Relaxed structures from a DFT study of the Si vacancy at the Si core of the basal 90° Shockley partial in SiC (P63mc)

They can include metastable forms and reference structures, such as a clean host or a free molecule. Learned potentials proposed many of the starting structures, and made any amorphous part.

The defect in the dipole's cell (C448Si447), relaxed in r2SCAN:
895
Lattice="19.5527 -20.1928 -1.5565 17.7566 20.1928 1.5522 0 0 12.3107" pbc="T T T"
Si 8.975 -2.384 -0.186
C 8.889 -5.498 -0.064
C 17.553 -17.967 -0.009
Si 19.348 -17.345 -0.005
C 19.441 -15.452 -0.007
Si 15.93 -14.795 -0.005
Si 21.231 -14.827 -0.009
C 15.966 -12.904 -0.007
C 21.277 -12.924 -0.012
Si 14.204 -12.27 -0.01
Si 19.506 -12.29 -0.011
Si 24.849 -12.316 -0.019
C 14.205 -10.396 -0.012
C 19.519 -10.397 -0.012
C 24.864 -10.405 -0.015
Si 12.43 -9.782 -0.015
Si 17.741 -9.766 -0.012
Si 23.083 -9.76 -0.012
Si 28.432 -9.771 -0.016
C 12.414 -7.909 -0.02
C 17.724 -7.872 -0.012
C 23.079 -7.848 -0.011
C 28.441 -7.844 -0.01
Si 8.883 -7.347 -0.037
Si 14.174 -7.278 -0.013
Si 19.493 -7.242 -0.011
Si 24.862 -7.203 -0.011
Si 30.235 -7.221 -0.011
C 14.135 -5.401 -0.01
C 19.445 -5.351 -0.011
C 24.841 -5.289 -0.009
C 30.262 -5.312 -0.009
Si 10.645 -4.883 -0.02
Si 5.403 -4.809 -0.021
Si 15.881 -4.746 -0.008
Si 21.211 -4.708 -0.014
Si 32.075 -4.699 -0.002
Si 26.632 -4.614 0.017
C 10.655 -3.053 -0.009
C 5.482 -2.923 -0.017
C 15.785 -2.854 -0.002
C 21.105 -2.812 -0.02
C 32.157 -2.795 0.002
Si 13.998 -2.252 0.002
Si 3.779 -2.237 0.014
Si 19.286 -2.199 -0.012
Si 24.703 -2.114 -0.011
Si 30.374 -2.133 -0.003
C 13.799 -0.365 0.026
C 19.089 -0.314 -0.013
C 35.971 -0.304 0
C 26.604 -2.669 0.059
C 4.041 -0.345 0.076
Si 5.923 0.243 0.125
Si 12 0.229 0.071
Si 27.281 0.552 0.43
Si 9.408 0.204 1.203
C 8.068 -3.023 1.362
Si 25.145 0.537 1.395
C 8.969 2.094 1.413
C 20.211 -17.981 1.539
Si 22.023 -17.365 1.541
C 22.108 -15.469 1.532
C 16.799 -15.431 1.533
Si 23.911 -14.856 1.523
Si 18.575 -14.809 1.531
C 13.325 -12.873 1.53
C 18.619 -12.913 1.529
C 23.948 -12.944 1.522
Si 16.853 -12.279 1.529
Si 22.173 -12.3 1.526
C 11.55 -10.398 1.525
C 16.859 -10.395 1.527
C 22.189 -10.398 1.526
C 27.538 -10.417 1.522
Si 9.774 -9.797 1.52
Si 15.085 -9.771 1.526
Si 20.407 -9.764 1.528
Si 25.759 -9.762 1.524
C 9.766 -7.933 1.509
C 15.066 -7.888 1.525
C 20.394 -7.862 1.528
C 25.762 -7.839 1.527
Si 11.532 -7.318 1.525
Si 16.828 -7.254 1.527
Si 22.171 -7.227 1.527
Si 27.548 -7.197 1.53
C 6.253 -5.451 1.516
C 11.512 -5.458 1.528
C 16.78 -5.368 1.53
C 22.128 -5.33 1.526
C 27.557 -5.277 1.539
Si 8.027 -4.873 1.456
Si 13.246 -4.783 1.528
Si 18.536 -4.725 1.529
Si 23.904 -4.676 1.522
Si 29.382 -4.669 1.538
C 2.875 -2.869 1.544
C 13.174 -2.892 1.54
C 18.43 -2.83 1.53
C 23.804 -2.776 1.511
Si 6.367 -2.356 1.528
Si 11.4 -2.309 1.526
Si 16.626 -2.216 1.538
Si 21.969 -2.175 1.516
Si 33.102 -2.177 1.542
C 21.755 -0.291 1.494
C 33.319 -0.282 1.519
Si 19.94 0.329 1.519
Si 35.126 0.335 1.535
C 14.398 2.177 1.548
C 19.751 2.219 1.53
C 24.927 2.386 1.541
Si 5.171 2.793 1.547
Si 10.757 2.755 1.515
Si 16.172 2.819 1.541
Si 21.495 2.864 1.523
C 5.241 4.693 1.537
C 10.691 4.656 1.53
C 16.08 4.71 1.539
C 21.41 4.748 1.534
Si 7.051 5.303 1.509
Si 12.474 5.312 1.538
Si 17.85 5.353 1.537
Si 23.158 5.409 1.536
Si 28.425 5.474 1.547
C 7.074 7.224 1.527
C 12.446 7.222 1.54
C 17.805 7.248 1.539
C 23.123 7.288 1.539
C 28.426 7.337 1.543
Si 10.655 7.847 1.537
Si 16.018 7.867 1.541
Si 21.347 7.889 1.538
Si 26.652 7.929 1.541
C 10.658 9.765 1.542
C 16.008 9.763 1.543
C 21.329 9.768 1.54
C 26.645 9.789 1.535
Si 14.229 10.399 1.544
Si 19.558 10.397 1.542
Si 24.867 10.39 1.536
C 14.247 12.307 1.548
C 19.569 12.289 1.545
C 24.865 12.257 1.534
Si 16.035 12.93 1.548
Si 21.344 12.902 1.542
C 21.383 14.784 1.544
C 29.452 -2.775 1.55
Si 27.67 -2.095 1.604
C 11.162 -0.42 1.592
C 1.32 -0.317 1.558
C 16.42 -0.33 1.555
Si 3.134 0.301 1.572
Si 14.59 0.285 1.581
Si 29.938 0.39 1.572
C 3.338 2.192 1.555
C 30.079 2.29 1.573
Si 31.845 2.896 1.556
Si 26.664 3.02 1.585
C 31.915 4.783 1.551
C 26.664 4.871 1.569
C 16.085 14.825 1.552
Si 17.881 15.451 1.552
C 17.986 17.348 1.56
Si 16.233 17.994 1.559
C 6.738 -0.521 1.761
C 28.198 -0.25 1.804
C 8.274 -0.525 2.472
Si 8.806 -2.355 2.905
Si 8.883 -7.334 3.044
C 8.878 -5.473 3.019
Si 10.619 -4.827 3.049
Si 24.692 -2.123 3.029
C 24.408 -0.239 2.973
Si 22.582 0.361 3.027
Si 7.938 2.716 2.973
C 7.951 4.638 3.026
C 17.555 -17.964 3.079
Si 19.348 -17.342 3.078
C 19.441 -15.449 3.073
Si 15.945 -14.777 3.072
Si 21.23 -14.826 3.07
C 15.975 -12.892 3.069
C 21.276 -12.923 3.066
Si 14.208 -12.269 3.07
Si 19.506 -12.289 3.068
Si 24.85 -12.318 3.059
C 14.208 -10.396 3.066
C 19.519 -10.397 3.067
C 24.864 -10.406 3.063
Si 12.433 -9.787 3.064
Si 17.741 -9.765 3.067
Si 23.082 -9.762 3.065
Si 28.432 -9.769 3.063
C 12.421 -7.919 3.058
C 17.723 -7.872 3.067
C 23.076 -7.85 3.066
C 28.44 -7.841 3.071
Si 14.177 -7.279 3.062
Si 19.493 -7.241 3.067
Si 24.858 -7.207 3.065
Si 30.232 -7.215 3.078
C 14.139 -5.401 3.063
C 19.444 -5.35 3.068
C 24.832 -5.295 3.063
C 30.258 -5.298 3.09
Si 5.404 -4.815 3.066
Si 15.882 -4.744 3.069
Si 21.21 -4.707 3.065
Si 32.08 -4.7 3.082
Si 26.621 -4.635 3.063
C 5.487 -2.937 3.075
C 10.575 -2.932 3.056
C 15.783 -2.85 3.075
C 21.105 -2.81 3.062
C 32.168 -2.804 3.093
C 26.57 -2.707 3.057
Si 3.773 -2.247 3.084
Si 13.99 -2.246 3.084
Si 19.288 -2.199 3.068
Si 30.4 -2.115 3.09
C 13.716 -0.364 3.138
C 3.957 -0.349 3.116
C 19.098 -0.313 3.066
C 35.969 -0.301 3.091
C 30.802 -0.245 3.078
Si 0.477 0.321 3.103
Si 17.281 0.312 3.082
Si 32.546 0.365 3.086
C 6.059 2.129 3.07
C 11.671 2.119 3.086
C 17.093 2.203 3.078
C 22.369 2.246 3.069
C 32.702 2.258 3.089
C 27.531 2.396 3.126
Si 13.465 2.78 3.088
Si 18.849 2.84 3.072
Si 24.079 2.939 3.077
Si 34.472 2.872 3.086
Si 29.282 3.016 3.093
C 13.385 4.678 3.079
C 18.755 4.727 3.075
C 24.036 4.808 3.087
C 29.299 4.866 3.083
Si 9.758 5.274 3.065
Si 15.166 5.332 3.079
Si 20.514 5.372 3.074
Si 31.069 5.446 3.086
Si 25.782 5.47 3.091
C 9.757 7.202 3.075
C 15.127 7.235 3.08
C 20.47 7.261 3.077
C 25.769 7.331 3.083
Si 7.976 7.856 3.069
Si 13.337 7.856 3.081
Si 18.689 7.877 3.078
Si 23.995 7.912 3.079
Si 29.311 7.932 3.081
C 13.334 9.762 3.083
C 18.673 9.765 3.08
C 23.982 9.778 3.076
Si 11.554 10.41 3.083
Si 16.899 10.398 3.082
Si 22.21 10.395 3.078
C 11.568 12.332 3.09
C 16.915 12.297 3.086
C 22.214 12.275 3.08
Si 13.363 12.946 3.088
Si 18.695 12.919 3.085
Si 23.988 12.873 3.072
C 13.406 14.846 3.094
C 18.745 14.81 3.09
Si 20.53 15.43 3.086
Si 15.213 15.466 3.094
C 15.313 17.365 3.1
Si 18.894 17.98 3.1
Si 5.755 0.24 3.15
Si 11.831 0.22 3.187
Si 27.87 0.589 3.411
Si 8.336 0.213 4.295
C 8.054 -3.003 4.496
Si 25.113 0.404 4.55
Si 29.96 0.563 4.535
C 8.795 2.08 4.503
C 20.206 -17.98 4.619
Si 22.019 -17.362 4.618
C 22.107 -15.468 4.608
C 16.793 -15.434 4.613
Si 23.909 -14.854 4.6
Si 18.572 -14.811 4.612
C 13.323 -12.877 4.608
C 18.617 -12.914 4.608
C 23.947 -12.943 4.598
Si 16.853 -12.279 4.61
Si 22.172 -12.3 4.604
C 11.551 -10.401 4.602
C 16.859 -10.395 4.608
C 22.188 -10.399 4.605
C 27.537 -10.417 4.599
Si 9.774 -9.8 4.596
Si 15.085 -9.77 4.606
Si 20.407 -9.764 4.606
Si 25.758 -9.762 4.602
C 9.767 -7.936 4.582
C 15.066 -7.886 4.604
C 20.394 -7.861 4.606
C 25.759 -7.839 4.605
Si 11.53 -7.316 4.588
Si 16.828 -7.254 4.606
Si 22.171 -7.227 4.605
Si 27.543 -7.191 4.608
C 6.254 -5.457 4.598
C 11.51 -5.452 4.581
C 16.78 -5.368 4.608
C 22.131 -5.327 4.604
C 27.532 -5.26 4.616
Si 8.019 -4.864 4.556
Si 13.252 -4.794 4.602
Si 18.536 -4.725 4.607
Si 23.909 -4.675 4.602
Si 29.332 -4.613 4.613
C 2.877 -2.863 4.626
C 13.188 -2.914 4.611
C 18.431 -2.83 4.609
C 23.823 -2.765 4.593
C 29.32 -2.632 4.615
Si 11.419 -2.362 4.626
Si 6.37 -2.297 4.611
Si 16.628 -2.216 4.614
Si 21.975 -2.176 4.599
Si 33.106 -2.172 4.627
Si 27.375 -2.092 4.642
C 16.435 -0.33 4.621
C 21.762 -0.29 4.59
C 33.327 -0.279 4.647
Si 14.616 0.287 4.638
Si 19.937 0.33 4.606
Si 35.128 0.339 4.64
C 3.351 2.187 4.64
C 14.414 2.179 4.622
C 19.745 2.218 4.614
C 24.969 2.295 4.602
C 30.143 2.411 4.624
Si 10.688 2.681 4.598
Si 5.191 2.779 4.631
Si 16.18 2.822 4.618
Si 21.485 2.865 4.609
Si 31.89 2.948 4.626
Si 26.668 3.018 4.626
C 10.657 4.615 4.61
C 5.247 4.683 4.618
C 16.084 4.711 4.617
C 21.406 4.749 4.615
C 31.938 4.819 4.623
C 26.661 4.864 4.626
Si 7.058 5.289 4.589
Si 12.457 5.291 4.615
Si 17.853 5.354 4.616
Si 23.151 5.416 4.619
Si 28.426 5.47 4.625
C 7.076 7.216 4.604
C 12.438 7.211 4.617
C 17.806 7.249 4.617
C 23.12 7.292 4.619
C 28.426 7.334 4.62
Si 10.653 7.848 4.615
Si 16.019 7.868 4.618
Si 21.344 7.891 4.617
Si 26.651 7.93 4.62
C 10.657 9.765 4.62
C 16.009 9.763 4.621
C 21.328 9.769 4.618
C 26.644 9.788 4.612
Si 14.23 10.401 4.622
Si 19.557 10.397 4.62
Si 24.868 10.393 4.614
C 14.248 12.308 4.627
C 19.568 12.288 4.623
C 24.866 12.262 4.61
Si 16.036 12.93 4.627
Si 21.343 12.901 4.62
C 16.087 14.825 4.632
C 21.382 14.782 4.623
Si 17.882 15.452 4.631
C 17.988 17.351 4.639
Si 16.234 17.995 4.641
C 6.588 -0.402 4.691
C 1.332 -0.316 4.654
C 26.834 -0.259 4.65
Si 3.159 0.297 4.674
C 11.032 -0.533 4.836
C 9.486 -0.553 5.512
Si 8.974 -2.384 5.97
Si 15.923 -14.796 6.149
Si 21.229 -14.829 6.149
C 15.965 -12.905 6.146
C 21.276 -12.925 6.145
Si 14.204 -12.27 6.148
Si 19.505 -12.291 6.147
Si 24.848 -12.316 6.136
C 14.205 -10.395 6.143
C 19.519 -10.398 6.146
C 24.863 -10.405 6.141
Si 12.43 -9.784 6.141
Si 17.741 -9.766 6.146
Si 23.081 -9.762 6.143
Si 28.431 -9.768 6.139
C 12.414 -7.909 6.135
C 17.724 -7.872 6.145
C 23.074 -7.852 6.144
C 28.439 -7.838 6.145
Si 8.883 -7.348 6.119
Si 14.174 -7.278 6.143
Si 19.493 -7.242 6.145
Si 24.855 -7.21 6.144
Si 30.229 -7.21 6.141
C 8.889 -5.498 6.092
C 14.136 -5.401 6.145
C 19.446 -5.35 6.146
C 24.826 -5.3 6.147
C 30.249 -5.288 6.141
Si 10.645 -4.883 6.136
Si 5.404 -4.809 6.135
Si 15.882 -4.746 6.147
Si 21.212 -4.707 6.145
Si 32.065 -4.686 6.15
C 10.654 -3.053 6.146
C 5.482 -2.923 6.139
C 21.11 -2.809 6.144
C 32.132 -2.778 6.15
Si 19.288 -2.199 6.149
C 24.371 -0.253 6.134
Si 22.56 0.364 6.146
C 11.698 2.12 6.141
C 22.38 2.248 6.147
C 27.525 2.395 6.147
Si 7.95 2.72 6.092
Si 24.101 2.928 6.135
C 7.955 4.641 6.126
Si 9.759 5.277 6.144
Si 7.975 7.856 6.146
C 17.54 -17.968 6.16
Si 19.34 -17.346 6.158
C 19.437 -15.453 6.152
Si 26.612 -4.642 6.17
C 15.786 -2.854 6.153
C 26.547 -2.724 6.205
Si 13.998 -2.253 6.157
Si 3.779 -2.237 6.17
Si 24.678 -2.142 6.159
Si 30.34 -2.094 6.152
C 13.8 -0.365 6.181
C 4.04 -0.345 6.232
C 19.097 -0.313 6.154
C 35.965 -0.302 6.18
C 30.579 -0.198 6.16
Si 12.001 0.229 6.226
Si 0.467 0.322 6.184
Si 17.271 0.311 6.165
Si 32.442 0.38 6.167
Si 27.391 0.585 6.166
C 6.091 2.139 6.186
C 17.09 2.202 6.161
C 32.674 2.261 6.172
Si 13.477 2.792 6.152
Si 18.849 2.839 6.157
Si 34.457 2.868 6.171
Si 29.28 2.991 6.163
C 13.39 4.685 6.154
C 18.755 4.726 6.156
C 24.044 4.797 6.151
C 29.293 4.849 6.163
Si 15.169 5.335 6.154
Si 20.514 5.372 6.156
Si 31.063 5.44 6.163
Si 25.79 5.463 6.166
C 9.758 7.204 6.152
C 15.128 7.237 6.156
C 20.47 7.261 6.157
C 25.77 7.327 6.156
Si 13.337 7.855 6.155
Si 18.689 7.877 6.157
Si 23.997 7.911 6.156
Si 29.31 7.929 6.161
C 13.334 9.761 6.159
C 18.673 9.765 6.159
C 23.983 9.777 6.154
Si 11.554 10.409 6.16
Si 16.899 10.398 6.161
Si 22.211 10.394 6.156
C 11.571 12.327 6.166
C 16.915 12.298 6.165
C 22.215 12.274 6.157
Si 13.364 12.946 6.168
Si 18.696 12.92 6.164
Si 23.989 12.87 6.152
C 13.407 14.847 6.175
C 18.745 14.811 6.168
Si 20.531 15.432 6.166
Si 15.213 15.467 6.173
C 15.315 17.365 6.18
Si 18.896 17.981 6.182
Si 5.922 0.243 6.281
Si 9.408 0.204 7.357
C 8.069 -3.024 7.517
Si 8.027 -4.873 7.612
C 27.973 -0.281 7.558
Si 25.151 0.521 7.633
C 8.969 2.094 7.568
C 20.207 -17.983 7.696
Si 22.021 -17.366 7.697
C 22.107 -15.47 7.688
C 16.78 -15.441 7.69
Si 23.91 -14.856 7.679
Si 18.563 -14.815 7.689
C 13.327 -12.879 7.686
C 18.613 -12.917 7.685
C 23.947 -12.945 7.678
Si 16.847 -12.287 7.686
Si 22.172 -12.301 7.683
C 11.551 -10.403 7.68
C 16.857 -10.4 7.684
C 22.189 -10.399 7.683
C 27.538 -10.416 7.677
Si 9.774 -9.801 7.676
Si 15.084 -9.773 7.683
Si 20.407 -9.765 7.684
Si 25.758 -9.762 7.68
C 9.766 -7.936 7.665
C 15.066 -7.889 7.681
C 20.394 -7.863 7.684
C 25.76 -7.84 7.683
Si 11.531 -7.32 7.68
Si 16.828 -7.255 7.684
Si 22.171 -7.229 7.684
Si 27.545 -7.195 7.689
C 6.254 -5.452 7.671
C 11.511 -5.458 7.684
C 16.78 -5.369 7.685
C 22.129 -5.331 7.685
C 27.548 -5.274 7.697
Si 13.246 -4.784 7.684
Si 18.536 -4.726 7.685
Si 23.905 -4.68 7.689
Si 29.365 -4.656 7.692
C 2.875 -2.869 7.701
C 13.174 -2.893 7.695
C 18.429 -2.832 7.687
C 23.811 -2.778 7.694
C 29.411 -2.75 7.697
Si 6.367 -2.356 7.683
Si 11.4 -2.309 7.681
Si 16.625 -2.216 7.694
Si 21.973 -2.18 7.689
Si 33.076 -2.17 7.699
Si 27.603 -2.097 7.698
C 11.162 -0.42 7.747
C 1.323 -0.317 7.717
C 16.417 -0.331 7.711
C 21.766 -0.293 7.694
C 33.259 -0.276 7.717
Si 3.135 0.301 7.73
Si 14.588 0.285 7.736
Si 19.941 0.329 7.697
Si 35.096 0.337 7.714
Si 29.737 0.453 7.743
C 3.338 2.192 7.712
C 14.398 2.177 7.704
C 19.758 2.219 7.694
C 24.974 2.341 7.676
C 30.044 2.312 7.708
Si 5.171 2.793 7.703
Si 10.757 2.755 7.67
Si 16.171 2.82 7.699
Si 21.502 2.867 7.692
Si 31.817 2.899 7.708
C 5.241 4.693 7.693
C 10.69 4.656 7.686
C 16.079 4.71 7.695
C 21.414 4.748 7.694
C 31.908 4.784 7.702
C 26.665 4.859 7.687
Si 7.051 5.303 7.665
Si 12.474 5.312 7.693
Si 17.849 5.353 7.694
Si 23.165 5.402 7.698
Si 28.427 5.463 7.709
C 7.074 7.224 7.682
C 12.446 7.222 7.695
C 17.804 7.249 7.695
C 23.127 7.282 7.696
C 28.428 7.331 7.698
Si 10.654 7.848 7.693
Si 16.017 7.868 7.697
Si 21.349 7.887 7.695
Si 26.654 7.922 7.697
C 10.657 9.766 7.697
C 16.008 9.763 7.699
C 21.331 9.766 7.695
C 26.645 9.784 7.69
Si 14.229 10.4 7.7
Si 19.559 10.396 7.698
Si 24.869 10.388 7.692
C 14.248 12.308 7.705
C 19.57 12.288 7.701
C 24.866 12.256 7.689
Si 16.036 12.93 7.705
Si 21.345 12.901 7.698
C 16.085 14.826 7.711
C 21.384 14.783 7.7
Si 17.88 15.452 7.709
C 17.984 17.349 7.718
Si 16.231 17.996 7.721
Si 26.72 2.99 7.757
C 6.739 -0.521 7.916
C 8.275 -0.525 8.627
Si 8.807 -2.355 9.061
Si 7.939 2.716 9.128
C 17.537 -17.97 9.228
Si 19.337 -17.346 9.23
C 19.434 -15.453 9.227
Si 15.917 -14.802 9.229
Si 21.226 -14.828 9.225
C 15.964 -12.91 9.226
C 21.274 -12.925 9.222
Si 14.203 -12.274 9.225
Si 19.503 -12.292 9.223
Si 24.85 -12.318 9.214
C 14.206 -10.4 9.223
C 19.518 -10.399 9.223
C 24.865 -10.406 9.219
Si 12.432 -9.789 9.218
Si 17.74 -9.768 9.223
Si 23.084 -9.761 9.221
Si 28.431 -9.769 9.219
C 12.42 -7.92 9.213
C 17.723 -7.874 9.222
C 23.08 -7.848 9.222
C 28.439 -7.841 9.227
Si 8.883 -7.335 9.199
Si 14.176 -7.28 9.218
Si 19.492 -7.243 9.223
Si 24.864 -7.203 9.222
Si 30.231 -7.216 9.228
C 8.878 -5.474 9.174
C 14.138 -5.402 9.218
C 19.444 -5.352 9.224
C 24.845 -5.289 9.223
C 30.253 -5.304 9.236
Si 5.404 -4.815 9.221
Si 10.619 -4.827 9.204
Si 15.88 -4.745 9.224
Si 21.21 -4.711 9.223
Si 32.067 -4.693 9.233
Si 26.638 -4.614 9.237
C 5.488 -2.938 9.23
C 10.576 -2.933 9.211
C 15.781 -2.851 9.23
C 21.102 -2.816 9.222
C 32.136 -2.786 9.24
C 26.617 -2.663 9.248
Si 3.775 -2.247 9.239
Si 13.988 -2.246 9.239
Si 19.285 -2.201 9.226
Si 24.739 -2.135 9.214
Si 30.345 -2.124 9.247
C 19.086 -0.316 9.225
C 35.963 -0.303 9.246
C 24.553 -0.245 9.193
Si 17.276 0.311 9.238
Si 22.628 0.368 9.221
C 6.061 2.129 9.225
C 11.67 2.119 9.241
C 17.094 2.203 9.234
C 22.406 2.247 9.227
C 27.51 2.425 9.243
Si 13.464 2.78 9.243
Si 18.85 2.842 9.23
Si 24.133 2.919 9.248
Si 34.433 2.862 9.247
Si 29.194 2.97 9.246
C 7.951 4.638 9.182
C 13.384 4.678 9.234
C 18.756 4.728 9.231
C 24.057 4.791 9.238
C 29.302 4.851 9.242
Si 9.758 5.274 9.22
Si 15.165 5.332 9.235
Si 20.515 5.373 9.231
Si 25.81 5.441 9.248
Si 31.053 5.434 9.242
C 9.757 7.202 9.23
C 15.126 7.236 9.235
C 20.47 7.261 9.233
C 25.778 7.313 9.238
Si 7.976 7.856 9.225
Si 13.336 7.856 9.236
Si 18.689 7.877 9.234
Si 24.004 7.905 9.234
Si 29.312 7.924 9.238
C 13.332 9.763 9.238
C 18.674 9.765 9.236
C 23.986 9.773 9.231
Si 11.553 10.413 9.236
Si 16.899 10.399 9.238
Si 22.214 10.392 9.234
C 11.566 12.336 9.239
C 16.916 12.298 9.242
C 22.216 12.273 9.235
Si 18.696 12.919 9.241
Si 23.989 12.872 9.228
Si 13.36 12.951 9.242
C 18.745 14.81 9.245
C 13.398 14.855 9.246
Si 20.531 15.429 9.242
Si 15.206 15.471 9.248
C 13.714 -0.365 9.293
C 3.96 -0.35 9.271
C 30.529 -0.23 9.273
Si 5.757 0.239 9.305
Si 11.83 0.22 9.342
Si 0.474 0.319 9.258
Si 32.395 0.368 9.259
C 32.639 2.248 9.25
C 15.296 17.372 9.254
Si 18.895 17.98 9.257
Si 8.337 0.213 10.45
Si 9.774 -9.801 10.75
C 9.767 -7.937 10.737
Si 11.53 -7.317 10.743
C 11.51 -5.452 10.736
Si 8.019 -4.864 10.711
C 8.055 -3.003 10.651
C 23.837 -2.771 10.75
C 21.755 -0.297 10.73
Si 25.407 0.453 10.719
C 8.795 2.08 10.659
Si 7.059 5.289 10.744
C 20.207 -17.981 10.767
Si 22.019 -17.363 10.769
C 22.107 -15.468 10.761
C 16.785 -15.441 10.767
Si 23.91 -14.854 10.754
Si 18.566 -14.815 10.765
C 13.322 -12.885 10.765
C 18.614 -12.917 10.763
C 23.947 -12.943 10.753
Si 16.848 -12.286 10.763
Si 22.172 -12.3 10.758
C 11.551 -10.401 10.758
C 16.857 -10.399 10.761
C 22.189 -10.398 10.759
C 27.537 -10.418 10.754
Si 15.084 -9.771 10.76
Si 20.408 -9.764 10.761
Si 25.759 -9.762 10.758
C 15.065 -7.887 10.759
C 20.396 -7.862 10.761
C 25.761 -7.839 10.761
Si 16.827 -7.255 10.761
Si 22.174 -7.226 10.761
Si 27.544 -7.19 10.766
C 6.254 -5.458 10.753
C 16.779 -5.369 10.763
C 22.135 -5.328 10.76
C 27.542 -5.26 10.778
Si 13.252 -4.794 10.757
Si 18.534 -4.727 10.762
Si 23.915 -4.673 10.759
Si 29.35 -4.64 10.775
C 2.878 -2.864 10.779
C 13.188 -2.914 10.767
C 18.426 -2.833 10.763
C 29.374 -2.711 10.785
Si 11.419 -2.362 10.781
Si 6.371 -2.298 10.766
Si 16.625 -2.217 10.769
Si 21.982 -2.18 10.752
Si 33.093 -2.176 10.774
Si 27.531 -2.034 10.833
C 6.589 -0.402 10.846
C 1.337 -0.318 10.803
C 16.428 -0.331 10.775
C 33.285 -0.284 10.77
Si 3.162 0.296 10.827
Si 14.612 0.287 10.793
Si 19.937 0.328 10.753
Si 35.103 0.335 10.778
Si 29.592 0.461 10.777
C 3.353 2.186 10.794
C 14.413 2.179 10.776
C 19.754 2.219 10.764
C 25.011 2.3 10.778
C 30.011 2.308 10.795
Si 10.688 2.681 10.754
Si 5.191 2.779 10.786
Si 16.178 2.823 10.772
Si 21.499 2.865 10.763
Si 31.793 2.888 10.787
Si 26.732 2.963 10.767
C 10.657 4.615 10.765
C 5.248 4.683 10.773
C 16.083 4.712 10.771
C 21.413 4.749 10.766
C 26.675 4.846 10.803
C 31.9 4.777 10.783
Si 12.457 5.292 10.77
Si 17.852 5.355 10.77
Si 23.162 5.412 10.769
Si 28.43 5.454 10.782
C 7.077 7.216 10.76
C 12.438 7.211 10.772
C 17.805 7.25 10.772
C 23.124 7.288 10.77
C 28.431 7.326 10.779
Si 10.653 7.848 10.769
Si 16.018 7.868 10.773
Si 21.348 7.89 10.771
Si 26.656 7.919 10.776
C 10.657 9.766 10.774
C 16.008 9.764 10.776
C 21.33 9.767 10.772
C 26.645 9.781 10.767
Si 14.229 10.402 10.776
Si 19.558 10.397 10.775
Si 24.87 10.389 10.769
C 14.247 12.31 10.779
C 19.569 12.287 10.778
C 24.867 12.26 10.766
Si 16.035 12.931 10.78
Si 21.344 12.9 10.775
C 16.084 14.827 10.784
C 21.383 14.781 10.778
Si 17.88 15.453 10.785
C 17.983 17.351 10.793
Si 16.228 17.995 10.794
C 11.032 -0.533 10.992
C 27.53 -0.169 11.046
C 9.486 -0.553 11.668
C 24.394 -0.248 12.194
Si 22.597 0.355 12.249
Si 7.95 2.72 12.247
C 30.582 -0.239 12.271
Si 0.469 0.321 12.328
Si 17.268 0.311 12.315
Si 32.433 0.363 12.294
C 6.091 2.139 12.342
C 11.698 2.12 12.297
C 17.09 2.202 12.312
C 22.387 2.244 12.292
C 32.655 2.247 12.317
Si 13.477 2.792 12.307
Si 18.849 2.84 12.305
Si 24.106 2.937 12.293
Si 34.443 2.862 12.318
C 7.955 4.641 12.281
C 13.389 4.685 12.309
C 18.755 4.727 12.308
C 24.044 4.806 12.303
C 29.29 4.833 12.332
Si 9.759 5.277 12.3
Si 15.169 5.335 12.309
Si 20.515 5.372 12.306
Si 31.053 5.427 12.322
Si 25.796 5.454 12.32
C 9.758 7.205 12.307
C 15.128 7.237 12.311
C 20.47 7.261 12.309
C 25.773 7.323 12.317
Si 7.976 7.856 12.302
Si 13.337 7.855 12.31
Si 18.689 7.877 12.311
Si 24 7.908 12.311
Si 29.311 7.928 12.314
C 13.334 9.76 12.313
C 18.673 9.765 12.314
C 23.984 9.775 12.308
Si 11.555 10.407 12.314
Si 16.899 10.399 12.315
Si 22.212 10.393 12.311
C 11.571 12.324 12.318
C 16.914 12.298 12.319
C 22.215 12.273 12.313
Si 13.363 12.946 12.32
Si 18.696 12.92 12.318
Si 23.99 12.87 12.307
C 13.405 14.849 12.324
C 18.745 14.811 12.322
Si 20.531 15.432 12.32
Si 15.21 15.468 12.325
C 15.307 17.367 12.331
Si 18.896 17.98 12.335
C 27.508 2.383 12.4
Si 29.243 2.962 12.352
